Relaxed structures: In0.6875Ga0.3125As/Al0.5625Ga0.4375As0.6875Sb0.3125 on In0.25Ga0.75As(001)

Each layer is strained to the substrate's lattice, and an alloy is one quasirandom cell.

Bulk Al0.5625Ga0.4375As0.6875Sb0.3125, strained in its (001) plane (9 Al, 11 As, 7 Ga and 5 Sb atoms), relaxed in r2SCAN+rVV10:
32
Lattice="8.1459 0 0 0 8.1459 0 0 0 11.7095" pbc="T T T"
Al 4.058 0.005 0.751
Ga 4.075 4.057 0.761
Al 0.012 8.053 0.844
Al -0.001 4.156 0.859
As 2.068 0.008 2.199
As 2.07 4.066 2.194
As 6.076 4.077 2.194
As 6.078 8.144 2.199
Al 2.139 6.105 3.543
Al 2.048 2.042 3.611
Ga 6.097 2.059 3.631
Ga 6.002 6.091 3.588
As 0.018 2.077 5.026
As 4.058 2.051 5.043
As 4.048 6.089 5.039
Sb 0.007 6.092 5.053
Ga 4.073 8.13 6.399
Al 8.142 0.128 6.486
Ga 4.006 4.084 6.481
Ga 0.087 3.985 6.589
As 2.082 4.082 8.034
Sb 2.071 8.141 8.043
Sb 6.083 4.075 8.055
Sb 6.073 8.13 8.053
Al 2.155 2.14 9.52
Ga 5.981 2.032 9.616
Al 2.046 6.011 9.594
Al 6.111 6.1 9.71
Sb 0.008 2.043 11.036
As 4.041 2.045 11.069
As 0.029 6.091 11.066
As 4.052 6.092 11.064

A superlattice of the two layers (14 Al, 42 As, 16 Ga, 18 In and 6 Sb atoms), relaxed in r2SCAN:
96
Lattice="8.1459 0 0 0 8.1459 0 0 0 36.009" pbc="T T T"
Ga 4.073 0.027 0.639
In 4.073 4.052 0.616
In 8.14 3.972 0.701
In 8.144 0.089 0.766
As 2.176 0.03 2.206
As 5.967 0.04 2.197
As 6.081 4.032 2.247
As 2.059 4.047 2.252
In 2.083 6.112 3.818
In 6.068 6.112 3.779
In 2.103 2.037 3.88
In 6.037 2.034 3.884
As 8.127 6.124 5.346
As 8.143 2.025 5.405
As 4.099 6.012 5.478
As 4.07 2.14 5.58
Ga 4.094 4.112 7.023
In 8.119 4.098 6.987
In 4.094 8.115 7.004
In 8.114 8.124 6.99
As 2.132 4.176 8.477
As 2.029 8.048 8.549
As 6.105 0.001 8.642
As 6.009 4.078 8.57
Ga 6.066 2.043 10.005
In 2.07 2.05 9.993
Ga 2.073 6.104 9.99
Ga 6.076 6.106 9.999
As 0.005 6.08 11.32
As 8.046 2.066 11.415
As 4.162 1.954 11.542
As 4.073 6.185 11.451
In 8.131 8.116 12.946
In 4.09 4.095 13.024
In 8.126 4.104 13.006
Ga 4.095 8.119 12.983
As 2.124 8.134 14.449
As 6.027 8.109 14.486
As 2.028 4.078 14.591
As 6.116 4.097 14.627
In 2.04 1.994 16.125
In 6.108 1.993 16.125
In 2.056 6.146 16.152
In 6.094 6.144 16.194
As 4.077 2.01 17.74
As 8.144 2.006 17.758
As 0.011 6.137 17.787
As 4.066 6.126 17.815
Ga 4.074 4.037 19.119
Al 0.006 4.062 19.114
Al 4.082 0.028 19.168
Al 8.142 0.008 19.18
As 2.049 0.034 20.548
As 2.045 4.044 20.514
As 6.105 4.049 20.511
As 6.101 0.024 20.583
Al 2.119 6.103 21.854
Ga 6.035 6.077 21.907
Al 2.048 2.048 21.97
Ga 6.104 2.071 22
As 4.051 6.086 23.337
As 0.024 2.081 23.388
As 4.058 2.057 23.396
Sb 0.017 6.09 23.401
Ga 4.076 8.119 24.732
Al -0.001 0.126 24.835
Ga 4.008 4.098 24.812
Ga 0.094 3.989 24.937
As 2.089 4.086 26.372
Sb 6.084 4.081 26.391
Sb 2.075 8.137 26.388
Sb 6.074 8.127 26.399
Al 2.153 2.149 27.857
Al 2.044 6.003 27.935
Ga 5.981 2.04 27.955
Al 6.115 6.094 28.055
Sb 0.01 2.062 29.387
As 4.036 2.056 29.401
As 0.033 6.071 29.414
As 4.049 6.081 29.395
Al 4.046 0.003 30.762
Ga 4.073 4.059 30.822
Al 0.023 8.047 30.869
Al 0.002 4.16 30.956
As 2.075 8.145 32.225
As 6.07 8.141 32.177
As 2.09 4.072 32.291
As 6.055 4.082 32.282
Al 2.173 6.136 33.627
Ga 5.969 6.149 33.627
Al 2.055 2.008 33.666
Ga 6.085 2.001 33.653
As 8.144 2.009 35.008
Sb 8.137 6.124 35.042
As 4.07 1.935 35.091
As 4.066 6.214 35.156
